Relaxed structures: GaAs/GaP0.5Sb0.5 on GaP0.5Sb0.5(001)

Each layer is strained to the substrate's lattice, and an alloy is one quasirandom cell.

Bulk GaAs, strained in its (001) plane (GaAs), relaxed in r2SCAN+rVV10:
{"group": "I-4m2", "cell": {"a": 4.081, "c": 5.544}, "sites": [["As", "2d", 0, 0.5, 0.75], ["Ga", "2a", 0, 0, 0]]}

Bulk GaP0.5Sb0.5, strained in its (001) plane (GaP0.5Sb0.5), relaxed in r2SCAN+rVV10:
{"group": "C2", "cell": {"a": 11.544, "b": 11.544, "c": 11.501, "beta": 90.0}, "sites": [["Ga", "2a", 0, 0.2476, 0], ["Ga", "2a", 0, 0.7703, 0], ["Ga", "2b", 0, 0.2316, 0.5], ["Ga", "2b", 0, 0.7483, 0.5], ["Ga", "4c", 0.0068, 0.0088, 0.7633], ["Ga", "4c", 0.012, 0.4883, 0.7634], ["Ga", "4c", 0.2304, 0.2498, 0.7506], ["Ga", "4c", 0.2379, 0.0108, 0.5153], ["Ga", "4c", 0.2416, 0.9922, 0.0107], ["Ga", "4c", 0.2493, 0.2512, 0.2237], ["P", "4c", 0.1165, 0.1256, 0.6332], ["P", "4c", 0.1206, 0.1248, 0.1181], ["P", "4c", 0.1252, 0.8818, 0.8822], ["P", "4c", 0.1262, 0.3681, 0.8826], ["Sb", "4c", 0.1254, 0.3705, 0.3689], ["Sb", "4c", 0.1262, 0.8797, 0.3699], ["Sb", "4c", 0.1281, 0.6254, 0.1203], ["Sb", "4c", 0.1327, 0.6243, 0.6313]]}

A superlattice of the two layers (24 As, 48 Ga, 14 P and 10 Sb atoms), relaxed in r2SCAN:
96
Lattice="8.1628 0 0 0 8.1628 0 0 0 33.8829" pbc="T T T"
Ga 8.134 0.011 0.609
Ga 0 4.072 0.574
Ga 4.11 0.118 0.699
Ga 4.078 3.953 0.655
As 2.021 0.02 2.023
As 2.021 4.057 2.02
As 6.139 4.059 2.021
As 6.143 0.024 2.073
Ga 2.01 2.038 3.447
Ga 2.042 6.121 3.405
Ga 6.121 6.113 3.419
Ga 6.15 2.052 3.464
As 4.077 2.045 4.822
As 0.002 6.118 4.818
As 4.079 6.118 4.817
As 0.002 2.044 4.873
Ga 0.002 4.092 6.242
Ga 4.079 4.082 6.227
Ga 0 8.152 6.238
Ga 4.081 8.162 6.222
As 2.043 4.086 7.629
As 6.119 4.086 7.631
As 2.043 8.158 7.629
As 6.118 8.158 7.631
Ga 2.041 2.044 9.022
Ga 6.121 2.041 9.028
Ga 2.042 6.119 9.027
Ga 6.119 6.121 9.035
As 0.005 2.044 10.426
As 4.076 2.044 10.427
As 0.004 6.119 10.429
As 4.076 6.118 10.426
Ga 0.012 0.001 11.821
Ga -0.001 4.081 11.837
Ga 4.081 4.084 11.832
Ga 4.068 8.158 11.815
As 2.045 4.084 13.241
As 6.117 4.085 13.237
As 2.046 8.159 13.241
As 6.117 8.159 13.181
Ga 2.055 2.043 14.638
Ga 6.103 2.008 14.591
Ga 6.125 6.154 14.611
Ga 2.04 6.119 14.657
As 4.104 2.023 16.039
As 8.137 2.016 15.978
As 4.107 6.142 16.038
As 8.141 6.139 16.036
Ga 8.151 0.03 17.444
Ga 8.046 4.045 17.355
Ga 4.219 4.086 17.401
Ga 4.087 8.162 17.485
P 2.015 0.027 18.785
P 6.14 0.012 18.774
Sb 2.03 4.074 18.837
P 6.153 4.061 18.784
Ga 6.136 2.02 20.134
Ga 6.22 6.129 20.056
Ga 1.905 6.299 20.203
Ga 2.036 1.886 20.279
P 4.13 1.964 21.524
P 8.121 1.997 21.519
P 8.1 6.179 21.521
Sb 4.108 6.152 21.611
Ga 8.144 4.084 22.755
Ga 8.033 0.016 22.909
Ga 4.08 3.871 22.918
Ga 4.246 0.166 23.075
P 6.19 0.079 24.427
Sb 1.98 4.008 24.443
Sb 6.164 4.047 24.447
Sb 2.009 0.05 24.461
Ga 6.134 6.314 25.792
Ga 6.272 1.891 25.968
Ga 2.057 6.106 25.969
Ga 1.851 2.029 26.146
Sb 4.118 2 27.493
P 8.085 1.974 27.508
Sb 4.155 6.184 27.495
Sb 8.113 6.156 27.478
Ga 7.996 3.916 28.862
Ga 8.148 0.134 29.029
Ga 4.293 4.085 29.021
Ga 4.08 0.019 29.184
Sb 2.01 4.054 30.324
P 6.168 0.042 30.419
P 1.984 0.064 30.417
P 6.2 4.033 30.416
Ga 6.283 6.128 31.66
Ga 1.858 6.257 31.731
Ga 6.14 2.026 31.809
Ga 2.036 1.946 31.884
Sb 4.088 6.136 33.094
P 4.101 2.014 33.157
P 8.151 2.022 33.164
P 8.137 6.147 33.155
